Relaxed surfaces of C6Si6N22Zr21 (P-3m1)

Miller indices refer to the conventional cell with roughly a = 3.2 Å, c = 71.9 Å. A slab's termination, or an adsorbate's site, needn't be the most stable one. Unless it was free, the lattice is the bulk crystal's, which may come from another functional.

A (0001) slab (12 C, 44 N, 12 Si and 42 Zr atoms), relaxed in r2SCAN with the first 96 atoms held:
110
Lattice="3.2101 0 0 0 5.5601 0 0 0 87.08" pbc="T T F"
Zr 0 0 12.833
Zr 1.605 2.78 12.833
N 0 1.853 14.167
N 1.605 4.633 14.167
Zr 1.605 0.927 15.507
Zr 0 3.707 15.507
N 0 0 16.839
N 1.605 2.78 16.839
Zr 0 1.853 18.169
Zr 1.605 4.633 18.169
N 1.605 0.927 19.507
N 0 3.707 19.507
Zr 0 0 20.84
Zr 1.605 2.78 20.84
N 0 1.853 22.173
N 1.605 4.633 22.173
Zr 1.605 0.927 23.511
Zr 0 3.707 23.511
N 0 0 24.842
N 1.605 2.78 24.842
Zr 0 1.853 26.173
Zr 1.605 4.633 26.173
N 1.605 0.927 27.514
N 0 3.707 27.514
Zr 0 0 28.847
Zr 1.605 2.78 28.847
N 0 1.853 30.174
N 1.605 4.633 30.174
Zr 1.605 0.927 31.511
Zr 0 3.707 31.511
N 0 0 32.848
N 1.605 2.78 32.848
Zr 0 1.853 34.18
Zr 1.605 4.633 34.18
N 1.605 0.927 35.513
N 0 3.707 35.513
Zr 0 0 36.846
Zr 1.605 2.78 36.846
N 0 1.853 38.181
N 1.605 4.633 38.181
Zr 1.605 0.927 39.521
Zr 0 3.707 39.521
N 0 0 40.853
N 1.605 2.78 40.853
Zr 0 1.853 42.177
Zr 1.605 4.633 42.177
N 1.605 0.927 43.512
N 0 3.707 43.512
Zr 0 0 44.855
Zr 1.605 2.78 44.855
N 0 1.853 46.212
N 1.605 4.633 46.212
Zr 1.605 0.927 47.534
Zr 0 3.707 47.534
N 0 0 48.695
N 1.605 2.78 48.695
Si 0 0 50.441
Si 1.605 2.78 50.441
C 0 1.853 51.039
C 1.605 4.633 51.039
Si 0 1.853 52.934
Si 1.605 4.633 52.934
C 1.605 0.927 53.538
C 0 3.707 53.538
Si 1.605 0.927 55.43
Si 0 3.707 55.43
C 0 0 56.061
C 1.605 2.78 56.061
C 0 0 57.699
C 1.605 2.78 57.699
Si 0 1.853 58.331
Si 1.605 4.633 58.331
C 0 1.853 60.222
C 1.605 4.633 60.222
Si 1.605 0.927 60.826
Si 0 3.707 60.826
C 1.605 0.927 62.722
C 0 3.707 62.722
Si 0 0 63.319
Si 1.605 2.78 63.319
N 0 0 65.066
N 1.605 2.78 65.066
Zr 0 1.853 66.226
Zr 1.605 4.633 66.226
N 1.605 0.927 67.548
N 0 3.707 67.548
Zr 0 0 68.906
Zr 1.605 2.78 68.906
N 0 1.853 70.249
N 1.605 4.633 70.249
Zr 1.605 0.927 71.583
Zr 0 3.707 71.583
N 0 0 72.907
N 1.605 2.78 72.907
Zr 0 1.853 74.239
Zr 1.605 4.633 74.239
Zr 1.605 1.133 7.737
N 0 0.112 8.809
N 1.605 2.713 8.955
Zr 1.605 4.636 10.044
Zr 0 1.899 10.265
N 1.605 0.903 11.506
N 0 3.752 11.491
N 1.605 0.885 75.591
N 0 3.728 75.574
Zr 1.605 2.736 76.819
Zr 0 5.558 77.036
N 0 1.919 78.126
N 1.605 4.525 78.27
Zr 0 3.501 79.344

A (0001) slab (6 C, 22 N, 6 Si and 21 Zr atoms), relaxed in r2SCAN:
55
Lattice="3.2101 0 0 -1.6051 2.78 0 0 0 85.4424" pbc="T T F"
C 0 0 7.72
Si 0 1.853 8.048
C 0 1.853 10.038
Si 1.605 0.927 10.604
C 1.605 0.927 12.518
Si 0 0 13.104
N 0 0 14.861
Zr 0 1.853 16.012
N 1.605 0.927 17.341
Zr 0 0 18.701
N 0 1.853 20.042
Zr 1.605 0.927 21.373
N 0 0 22.701
Zr 0 1.853 24.035
N 1.605 0.927 25.374
Zr 0 0 26.708
N 0 1.853 28.042
Zr 1.605 0.927 29.376
N 0 0 30.709
Zr 0 1.853 32.045
N 1.605 0.927 33.382
Zr 0 0 34.713
N 0 1.853 36.047
Zr 1.605 0.927 37.385
N 0 0 38.718
Zr 0 1.853 40.051
N 1.605 0.927 41.387
Zr 0 0 42.721
N 0 1.853 44.055
Zr 1.605 0.927 45.392
N 0 0 46.724
Zr 0 1.853 48.058
N 1.605 0.927 49.396
Zr 0 0 50.73
N 0 1.853 52.06
Zr 1.605 0.927 53.397
N 0 0 54.734
Zr 0 1.853 56.067
N 1.605 0.927 57.4
Zr 0 0 58.735
N 0 1.853 60.069
Zr 1.605 0.927 61.407
N 0 0 62.742
Zr 0 1.853 64.069
N 1.605 0.927 65.4
Zr 0 0 66.742
N 0 1.853 68.101
Zr 1.605 0.927 69.43
N 0 0 70.581
Si 0 0 72.339
C 0 1.853 72.924
Si 0 1.853 74.839
C 1.605 0.927 75.405
Si 1.605 0.927 77.394
C 0 0 77.723

A (0001) slab (12 C, 44 N, 12 Si and 42 Zr atoms), relaxed in r2SCAN:
110
Lattice="3.2101 0 0 0 5.5601 0 0 0 87.08" pbc="T T F"
Zr 0 0.193 7.715
N 1.605 4.728 8.787
N 0 1.77 8.935
Zr 0 3.692 10.019
Zr 1.605 0.957 10.245
N 1.605 2.808 11.468
N 0 5.52 11.484
Zr 0 1.838 12.819
Zr 1.605 4.61 12.807
N 1.605 0.91 14.149
N 0 3.701 14.151
Zr 1.605 2.769 15.475
Zr 0 5.558 15.491
N 0 1.846 16.821
N 1.605 4.626 16.818
Zr 1.605 0.918 18.158
Zr 0 3.696 18.151
N 1.605 2.772 19.491
N 0 5.55 19.489
Zr 0 1.846 20.824
Zr 1.605 4.627 20.826
N 1.605 0.92 22.16
N 0 3.699 22.162
Zr 1.605 2.771 23.492
Zr 0 5.552 23.497
N 0 1.847 24.83
N 1.605 4.625 24.831
Zr 1.605 0.92 26.173
Zr 0 3.7 26.169
N 1.605 2.773 27.504
N 0 5.553 27.504
Zr 0 1.848 28.835
Zr 1.605 4.628 28.834
N 1.605 0.92 30.165
N 0 3.7 30.165
Zr 1.605 2.775 31.51
Zr 0 5.553 31.512
N 0 1.848 32.868
N 1.605 4.629 32.869
Zr 1.605 0.922 34.191
Zr 0 3.702 34.19
N 1.605 2.775 35.352
N 0 5.556 35.352
Si 1.605 2.777 37.098
Si 0 5.557 37.098
C 0 1.851 37.697
C 1.605 4.631 37.697
Si 0 1.852 39.592
Si 1.605 4.632 39.592
C 1.605 0.925 40.198
C 0 3.705 40.197
Si 1.605 0.926 42.089
Si 0 3.706 42.088
C 0 0 42.722
C 1.605 2.78 42.722
C 0 0 44.358
C 1.605 2.78 44.358
Si 0 1.854 44.991
Si 1.605 4.634 44.991
C 0 1.855 46.882
C 1.605 4.635 46.883
Si 1.605 0.929 47.488
Si 0 3.709 47.488
C 1.605 0.93 49.383
C 0 3.71 49.383
Si 0 0.003 49.982
Si 1.605 2.783 49.981
N 0 0.005 51.728
N 1.605 2.784 51.728
Zr 0 1.858 52.888
Zr 1.605 4.638 52.89
N 1.605 0.932 54.212
N 0 3.711 54.211
Zr 0 0.005 55.57
Zr 1.605 2.787 55.568
N 0 1.86 56.915
N 1.605 4.64 56.915
Zr 1.605 0.932 58.245
Zr 0 3.712 58.246
N 0 0.007 59.576
N 1.605 2.787 59.576
Zr 0 1.86 60.907
Zr 1.605 4.641 60.91
N 1.605 0.933 62.25
N 0 3.715 62.248
Zr 0 0.009 63.588
Zr 1.605 2.788 63.583
N 0 1.86 64.92
N 1.605 4.641 64.918
Zr 1.605 0.934 66.256
Zr 0 3.713 66.254
N 0 0.008 67.589
N 1.605 2.79 67.591
Zr 0 1.862 68.922
Zr 1.605 4.644 68.929
N 1.605 0.934 70.259
N 0 3.714 70.262
Zr 0 0.011 71.605
Zr 1.605 2.783 71.589
N 0 1.87 72.931
N 1.605 4.639 72.929
Zr 1.605 0.942 74.261
Zr 0 3.73 74.273
N 1.605 2.82 75.596
N 0 5.532 75.612
Zr 0 1.823 76.835
Zr 1.605 4.648 77.061
N 1.605 1.01 78.145
N 0 3.613 78.293
Zr 1.605 2.587 79.365
